Relaxed structures from a DFT study of Au on Si's site at the Lomer edge dislocation in Si (Fd-3m)

They can include metastable forms and reference structures, such as a clean host or a free molecule. Learned potentials proposed many of the starting structures, and made any amorphous part.

The defect in the dipole's cell (AuSi559, charge -2, net moment 0.9 μB), relaxed in r2SCAN:
560
Lattice="19.118 -19.3038 -1.9265 19.1181 19.3038 1.9234 0 0 15.3992" pbc="T T T"
Si 19.198 -17.247 -0.002
Si 21.215 -15.864 -0.003
Si 17.387 -15.841 -0.003
Si 15.896 -11.675 -0.002
Si 19.631 -11.733 -0.003
Si 23.472 -11.727 -0.004
Si 12.122 -11.562 -0.002
Si 25.451 -10.361 -0.004
Si 14.046 -10.295 -0.002
Si 17.786 -10.311 -0.003
Si 21.555 -10.338 -0.005
Si 8.275 -6.476 0
Si 12.117 -6.474 -0.001
Si 15.834 -6.303 -0.002
Si 19.549 -6.171 -0.006
Si 23.409 -6.145 -0.006
Si 27.359 -6.025 -0.004
Si 31.28 -6.041 -0.002
Si 10.196 -5.241 0
Si 6.492 -5.026 0
Si 13.901 -5.022 -0.001
Si 17.588 -4.806 -0.005
Si 21.414 -4.772 -0.006
Si 25.302 -4.717 -0.006
Si 33.341 -4.74 -0.002
Si 29.332 -4.574 -0.003
Si 9.007 -1.244 -0.001
Si 11.39 -1.243 0.001
Si 5.412 -0.766 0
Si 14.983 -0.762 -0.003
Si 1.543 -0.709 0
Si 18.851 -0.691 -0.004
Si 26.742 -0.66 -0.002
Si 35.907 -0.666 -0.003
Si 22.728 -0.54 -0.016
Si 31.964 -0.548 -0.003
Si 18.85 -18.592 1.924
Si 17.579 -14.483 1.922
Si 21.396 -14.492 1.922
Si 19.531 -13.103 1.921
Si 23.397 -13.13 1.921
Si 15.825 -12.989 1.924
Si 10.191 -9.023 1.921
Si 14.052 -9.009 1.922
Si 17.792 -8.972 1.921
Si 21.559 -8.943 1.918
Si 25.452 -8.923 1.919
Si 29.312 -8.922 1.922
Si 8.261 -7.754 1.924
Si 12.122 -7.753 1.922
Si 15.896 -7.619 1.922
Si 23.476 -7.554 1.916
Si 19.638 -7.547 1.916
Si 27.381 -7.474 1.92
Si 10.198 -3.994 1.925
Si 6.587 -3.724 1.925
Si 13.812 -3.72 1.925
Si 17.401 -3.447 1.918
Si 21.247 -3.374 1.899
Si 25.197 -3.309 1.915
Si 33.471 -3.342 1.924
Si 29.347 -3.14 1.948
Si 8.509 -2.479 1.924
Si 11.887 -2.478 1.926
Si 4.989 -2.1 1.925
Si 15.41 -2.096 1.922
Si 19.209 -2.034 1.918
Si 35.575 -2.022 1.923
Si 23.108 -1.939 1.896
Si 27.144 -1.921 1.928
Si 31.577 -1.902 1.925
Si 7.94 1.897 1.925
Si 12.444 1.897 1.925
Si 3.939 2.024 1.925
Si 16.435 2.03 1.927
Si 23.99 2.017 1.942
Si 20.286 2.081 1.933
Si 34.517 2.1 1.921
Si 27.605 2.442 1.898
Si 30.997 2.483 1.924
Si 10.194 3.113 1.925
Si 6.045 3.345 1.924
Si 14.336 3.346 1.928
Si 18.273 3.446 1.93
Si 25.635 3.623 1.904
Si 32.92 3.725 1.926
Si 29.284 3.973 1.919
Si 8.257 7.489 1.924
Si 12.127 7.486 1.926
Si 16.031 7.571 1.926
Si 19.871 7.561 1.923
Si 23.609 7.606 1.92
Si 27.368 7.721 1.917
Si 10.194 8.931 1.925
Si 14.056 8.935 1.926
Si 17.951 8.956 1.925
Si 21.723 8.975 1.923
Si 25.451 8.996 1.922
Si 29.299 8.994 1.921
Si 23.683 12.99 1.923
Si 16.112 13.137 1.925
Si 19.978 13.105 1.924
Si 18.115 14.496 1.924
Si 21.93 14.484 1.924
Si 22.107 3.473 1.961
Si 19.199 -17.246 3.848
Si 21.216 -15.864 3.847
Si 17.388 -15.84 3.848
Si 15.897 -11.674 3.848
Si 19.631 -11.733 3.846
Si 23.472 -11.726 3.845
Si 12.122 -11.562 3.846
Si 25.451 -10.36 3.845
Si 14.046 -10.295 3.847
Si 17.786 -10.311 3.845
Si 21.555 -10.337 3.843
Si 8.275 -6.478 3.849
Si 12.116 -6.478 3.849
Si 15.834 -6.304 3.846
Si 19.55 -6.169 3.833
Si 23.405 -6.151 3.84
Si 27.355 -6.03 3.845
Si 10.195 -5.241 3.849
Si 6.493 -5.027 3.85
Si 13.9 -5.025 3.849
Si 17.587 -4.806 3.842
Si 21.416 -4.769 3.828
Si 25.295 -4.723 3.835
Si 33.34 -4.741 3.849
Si 9.006 -1.245 3.849
Si 14.981 -0.764 3.847
Si 18.848 -0.703 3.848
Si 35.904 -0.665 3.847
Si 26.659 -0.547 3.829
Si 31.961 -0.543 3.847
Si 7.547 0.544 3.85
Si 3.605 0.669 3.85
Si 20.655 0.721 3.846
Si 34.095 0.767 3.847
Si 28.115 1.241 3.842
Si 30.498 1.243 3.845
Si 10.191 4.576 3.85
Si 6.171 4.744 3.848
Si 25.59 4.973 3.82
Si 33.016 5.027 3.849
Si 29.301 5.226 3.84
Si 8.232 6.041 3.849
Si 23.677 6.291 3.845
Si 27.367 6.441 3.84
Si 31.222 6.464 3.845
Si 17.952 10.347 3.85
Si 21.724 10.314 3.847
Si 25.456 10.285 3.846
Si 16.037 11.735 3.85
Si 19.88 11.737 3.849
Si 23.614 11.675 3.848
Si 22.121 15.842 3.849
Si 18.297 15.867 3.85
Si 20.312 17.25 3.849
Si 31.286 -6.051 3.858
Si 29.338 -4.595 3.858
Si 11.389 -1.243 3.851
Si 5.412 -0.766 3.85
Si 1.541 -0.709 3.85
Si 22.728 -0.654 3.857
Si 12.845 0.548 3.85
Si 16.783 0.678 3.85
Si 24.518 0.801 3.878
Si 14.21 4.743 3.852
Si 18.098 4.814 3.854
Si 21.895 4.832 3.863
Si 12.153 6.04 3.851
Si 16.101 6.172 3.854
Si 19.956 6.211 3.86
Si 14.057 10.368 3.851
Si 12.136 11.819 3.851
Si 18.849 -18.591 5.773
Si 17.58 -14.482 5.772
Si 21.396 -14.491 5.772
Si 19.532 -13.101 5.771
Si 23.398 -13.13 5.77
Si 15.826 -12.988 5.774
Si 10.188 -9.028 5.776
Si 14.051 -9.01 5.773
Si 17.792 -8.97 5.767
Si 21.557 -8.945 5.767
Si 25.45 -8.925 5.769
Si 29.311 -8.923 5.772
Si 8.262 -7.753 5.775
Si 12.12 -7.756 5.775
Si 15.895 -7.619 5.771
Si 23.474 -7.557 5.766
Si 19.639 -7.545 5.761
Si 27.378 -7.476 5.77
Si 10.196 -3.994 5.775
Si 6.585 -3.724 5.775
Si 13.809 -3.722 5.774
Si 17.395 -3.455 5.769
Si 21.218 -3.427 5.768
Si 25.166 -3.336 5.766
Si 33.463 -3.341 5.773
Si 29.313 -3.113 5.769
Si 8.507 -2.479 5.774
Si 11.885 -2.479 5.776
Si 4.987 -2.101 5.775
Si 15.408 -2.098 5.772
Si 19.204 -2.049 5.771
Si 23.061 -2.019 5.77
Si 35.57 -2.02 5.772
Si 27.059 -1.886 5.762
Si 31.567 -1.894 5.772
Si 7.94 1.897 5.774
Si 12.447 1.897 5.775
Si 3.939 2.024 5.774
Si 16.442 2.027 5.775
Si 20.299 2.058 5.774
Si 24.088 2.092 5.8
Si 34.519 2.102 5.771
Si 27.614 2.473 5.768
Si 30.997 2.477 5.771
Si 10.195 3.113 5.775
Si 6.045 3.345 5.773
Si 14.341 3.345 5.777
Si 18.285 3.438 5.775
Si 22.107 3.465 5.779
Si 25.688 3.713 5.774
Si 32.919 3.723 5.773
Si 29.304 3.988 5.771
Si 8.256 7.489 5.773
Si 12.126 7.486 5.775
Si 16.03 7.572 5.778
Si 19.865 7.574 5.78
Si 23.613 7.611 5.769
Si 27.371 7.728 5.764
Si 10.194 8.931 5.774
Si 14.055 8.935 5.777
Si 17.946 8.964 5.779
Si 21.724 8.977 5.773
Si 25.454 9.002 5.772
Si 29.303 8.999 5.768
Si 23.683 12.989 5.773
Si 16.112 13.137 5.775
Si 19.979 13.105 5.775
Si 18.115 14.496 5.775
Si 21.931 14.484 5.774
Si 19.199 -17.246 7.698
Si 21.216 -15.863 7.697
Si 17.389 -15.839 7.697
Si 15.9 -11.67 7.697
Si 19.631 -11.732 7.697
Si 23.471 -11.726 7.695
Si 12.123 -11.562 7.702
Si 25.45 -10.361 7.696
Si 14.047 -10.294 7.7
Si 17.79 -10.305 7.696
Si 21.554 -10.336 7.694
Si 8.274 -6.477 7.701
Si 12.114 -6.478 7.699
Si 15.83 -6.306 7.698
Si 19.537 -6.189 7.693
Si 23.401 -6.16 7.693
Si 27.351 -6.032 7.695
Si 31.275 -6.037 7.698
Si 10.194 -5.241 7.7
Si 6.492 -5.027 7.7
Si 13.898 -5.025 7.699
Si 17.584 -4.811 7.695
Si 21.399 -4.8 7.693
Si 25.293 -4.732 7.693
Si 33.337 -4.738 7.699
Si 29.315 -4.569 7.697
Si 9.006 -1.245 7.699
Si 11.389 -1.243 7.7
Si 5.411 -0.766 7.7
Si 14.982 -0.765 7.697
Si 1.541 -0.709 7.7
Si 18.849 -0.709 7.696
Si 22.724 -0.668 7.692
Si 35.903 -0.665 7.697
Si 26.664 -0.549 7.697
Si 31.958 -0.543 7.697
Si 7.547 0.545 7.699
Si 12.846 0.548 7.7
Si 3.604 0.669 7.699
Si 16.786 0.675 7.7
Si 20.657 0.714 7.697
Si 24.531 0.766 7.699
Si 34.095 0.768 7.697
Si 28.116 1.245 7.697
Si 30.499 1.246 7.698
Si 10.192 4.576 7.699
Si 6.17 4.745 7.698
Si 14.212 4.742 7.701
Si 18.104 4.807 7.699
Si 21.914 4.82 7.7
Si 25.606 5.016 7.699
Si 33.016 5.026 7.698
Si 29.308 5.233 7.698
Si 8.232 6.041 7.698
Si 12.154 6.039 7.701
Si 16.106 6.168 7.701
Si 19.965 6.201 7.7
Si 23.677 6.303 7.699
Si 27.386 6.467 7.699
Si 31.229 6.47 7.697
Si 21.727 10.313 7.699
Si 25.458 10.285 7.699
Si 14.058 10.366 7.704
Si 17.949 10.355 7.701
Si 16.034 11.739 7.701
Si 19.881 11.737 7.7
Si 23.615 11.676 7.699
Si 12.138 11.813 7.705
Si 22.119 15.842 7.699
Si 18.292 15.868 7.699
Si 20.31 17.25 7.698
Si 18.85 -18.592 9.623
Si 17.579 -14.482 9.623
Si 21.395 -14.491 9.622
Si 19.531 -13.101 9.622
Si 23.397 -13.13 9.621
Si 15.827 -12.986 9.621
Si 10.191 -9.023 9.629
Si 14.052 -9.008 9.625
Si 17.792 -8.971 9.626
Si 21.557 -8.945 9.621
Si 25.45 -8.925 9.621
Si 29.311 -8.924 9.621
Si 8.261 -7.754 9.626
Si 12.122 -7.753 9.626
Si 15.896 -7.618 9.624
Si 23.474 -7.557 9.622
Si 19.639 -7.546 9.626
Si 27.378 -7.477 9.621
Si 10.197 -3.994 9.625
Si 6.585 -3.723 9.625
Si 13.809 -3.721 9.624
Si 17.395 -3.455 9.619
Si 21.217 -3.428 9.615
Si 25.166 -3.337 9.619
Si 33.462 -3.34 9.623
Si 29.313 -3.113 9.624
Si 8.508 -2.479 9.624
Si 11.885 -2.478 9.626
Si 4.987 -2.1 9.625
Si 15.408 -2.098 9.622
Si 19.204 -2.049 9.622
Si 23.06 -2.02 9.614
Si 35.57 -2.02 9.622
Si 27.059 -1.887 9.63
Si 31.566 -1.894 9.623
Si 7.94 1.897 9.624
Si 12.446 1.897 9.624
Si 3.939 2.024 9.624
Si 16.442 2.027 9.623
Si 20.298 2.058 9.619
Si 24.088 2.092 9.597
Si 34.519 2.102 9.622
Si 27.614 2.473 9.626
Si 30.997 2.477 9.625
Si 10.195 3.113 9.625
Si 6.045 3.345 9.623
Si 14.34 3.345 9.627
Si 18.285 3.439 9.625
Si 22.107 3.464 9.62
Si 25.687 3.712 9.625
Si 32.919 3.723 9.623
Si 29.304 3.988 9.624
Si 8.255 7.488 9.623
Si 12.126 7.485 9.625
Si 16.032 7.569 9.624
Si 19.865 7.573 9.62
Si 23.614 7.61 9.629
Si 27.37 7.725 9.635
Si 10.193 8.93 9.624
Si 14.058 8.929 9.624
Si 17.946 8.963 9.622
Si 21.725 8.976 9.625
Si 25.454 9.001 9.625
Si 29.302 8.997 9.629
Si 23.682 12.989 9.624
Si 16.109 13.139 9.626
Si 19.977 13.106 9.625
Si 18.113 14.496 9.624
Si 21.929 14.484 9.624
Si 19.198 -17.246 11.548
Si 21.215 -15.864 11.547
Si 17.386 -15.841 11.548
Si 15.896 -11.675 11.549
Si 19.631 -11.733 11.547
Si 23.472 -11.726 11.546
Si 25.451 -10.36 11.547
Si 14.046 -10.295 11.549
Si 17.786 -10.311 11.549
Si 21.555 -10.337 11.546
Si 15.835 -6.303 11.549
Si 23.404 -6.152 11.546
Si 31.286 -6.051 11.537
Si 27.355 -6.031 11.545
Si 10.195 -5.241 11.55
Si 6.492 -5.026 11.55
Si 13.901 -5.023 11.55
Si 17.587 -4.806 11.548
Si 33.341 -4.742 11.546
Si 29.337 -4.595 11.535
Si 9.006 -1.244 11.549
Si 5.412 -0.765 11.55
Si 14.981 -0.763 11.546
Si 1.541 -0.708 11.55
Si 18.847 -0.703 11.543
Si 22.725 -0.657 11.525
Si 35.904 -0.665 11.547
Si 31.961 -0.543 11.548
Si 7.547 0.545 11.549
Si 12.845 0.549 11.55
Si 3.605 0.669 11.549
Si 16.783 0.678 11.55
Si 20.654 0.721 11.546
Si 24.517 0.797 11.518
Si 34.095 0.767 11.546
Si 10.191 4.576 11.549
Si 6.17 4.745 11.548
Si 18.097 4.813 11.545
Si 21.895 4.831 11.536
Si 33.017 5.029 11.545
Si 8.232 6.041 11.549
Si 16.101 6.17 11.55
Si 19.956 6.21 11.54
Si 31.222 6.465 11.55
Si 14.059 10.364 11.546
Si 16.037 11.734 11.55
Si 19.88 11.737 11.549
Si 23.614 11.675 11.549
Si 12.138 11.813 11.543
Si 22.119 15.842 11.549
Si 18.293 15.868 11.549
Si 20.31 17.25 11.548
Si 12.122 -11.562 11.55
Si 8.275 -6.477 11.55
Si 12.117 -6.475 11.55
Si 19.549 -6.171 11.553
Si 21.414 -4.772 11.556
Si 25.295 -4.724 11.552
Si 11.389 -1.242 11.55
Si 26.66 -0.549 11.564
Si 28.115 1.24 11.551
Si 30.498 1.243 11.551
Si 14.21 4.743 11.55
Si 25.587 4.966 11.583
Si 29.301 5.226 11.555
Si 12.152 6.04 11.55
Si 23.677 6.289 11.552
Si 27.364 6.437 11.56
Si 17.953 10.347 11.551
Si 21.724 10.313 11.55
Si 25.456 10.285 11.551
Si 29.346 -3.141 13.445
Si 22.105 3.471 13.44
Si 18.851 -18.592 13.473
Si 17.578 -14.483 13.472
Si 21.396 -14.492 13.472
Si 19.531 -13.103 13.472
Si 23.397 -13.13 13.471
Si 15.823 -12.991 13.473
Si 10.19 -9.023 13.474
Si 14.052 -9.009 13.473
Si 17.792 -8.972 13.473
Si 21.559 -8.944 13.47
Si 25.452 -8.923 13.471
Si 29.312 -8.923 13.472
Si 8.26 -7.754 13.475
Si 12.122 -7.753 13.474
Si 15.896 -7.619 13.473
Si 23.476 -7.554 13.472
Si 19.638 -7.547 13.473
Si 27.381 -7.475 13.472
Si 10.198 -3.993 13.474
Si 6.586 -3.723 13.474
Si 13.812 -3.718 13.474
Si 17.401 -3.447 13.471
Si 21.244 -3.379 13.482
Si 25.196 -3.311 13.47
Si 33.471 -3.342 13.472
Si 8.508 -2.478 13.474
Si 11.887 -2.478 13.475
Si 4.988 -2.1 13.475
Si 15.411 -2.095 13.472
Si 19.208 -2.035 13.474
Si 35.574 -2.021 13.472
Si 23.103 -1.947 13.483
Si 27.143 -1.922 13.466
Si 31.577 -1.902 13.469
Si 7.94 1.897 13.474
Si 12.444 1.897 13.474
Si 3.938 2.024 13.474
Si 16.433 2.03 13.472
Si 23.983 2.005 13.457
Si 20.282 2.081 13.459
Si 34.516 2.101 13.472
Si 27.605 2.439 13.497
Si 30.997 2.483 13.472
Si 10.193 3.113 13.475
Si 6.044 3.345 13.473
Si 14.336 3.346 13.477
Si 18.271 3.447 13.471
Si 25.631 3.613 13.502
Si 32.92 3.726 13.468
Si 29.282 3.972 13.477
Si 8.256 7.489 13.473
Si 12.126 7.485 13.474
Si 16.031 7.57 13.475
Si 19.871 7.56 13.476
Si 23.609 7.606 13.476
Si 27.368 7.721 13.48
Si 10.194 8.931 13.474
Si 14.056 8.934 13.474
Si 17.951 8.956 13.476
Si 21.723 8.974 13.474
Si 25.451 8.996 13.475
Si 29.3 8.994 13.475
Si 23.683 12.99 13.474
Si 16.112 13.136 13.474
Si 19.978 13.105 13.474
Si 18.115 14.495 13.474
Si 21.93 14.484 13.474
Si 7.548 0.545 15.399
Si 12.845 0.55 15.4
Si 3.606 0.669 15.399
Si 16.782 0.685 15.4
Au 24.735 0.717 15.404
Si 20.645 0.761 15.395
Si 34.096 0.762 15.396
Si 28.137 1.178 15.397
Si 30.518 1.249 15.398
Si 10.191 4.576 15.399
Si 6.171 4.744 15.398
Si 14.21 4.744 15.401
Si 18.1 4.811 15.399
Si 21.918 4.794 15.399
Si 25.581 4.962 15.399
Si 33.014 5.024 15.397
Si 29.302 5.225 15.397
Si 8.232 6.041 15.399
Si 12.153 6.04 15.401
Si 16.103 6.171 15.401
Si 19.974 6.187 15.399
Si 23.673 6.285 15.398
Si 27.362 6.43 15.398
Si 31.222 6.464 15.397
Si 17.952 10.347 15.4
Si 21.724 10.313 15.398
Si 25.455 10.284 15.398
Si 14.057 10.368 15.399
Si 16.037 11.734 15.4
Si 19.88 11.737 15.399
Si 23.613 11.675 15.398
Si 12.136 11.818 15.398
Si 22.12 15.842 15.399
Si 18.296 15.867 15.399
Si 20.312 17.25 15.398
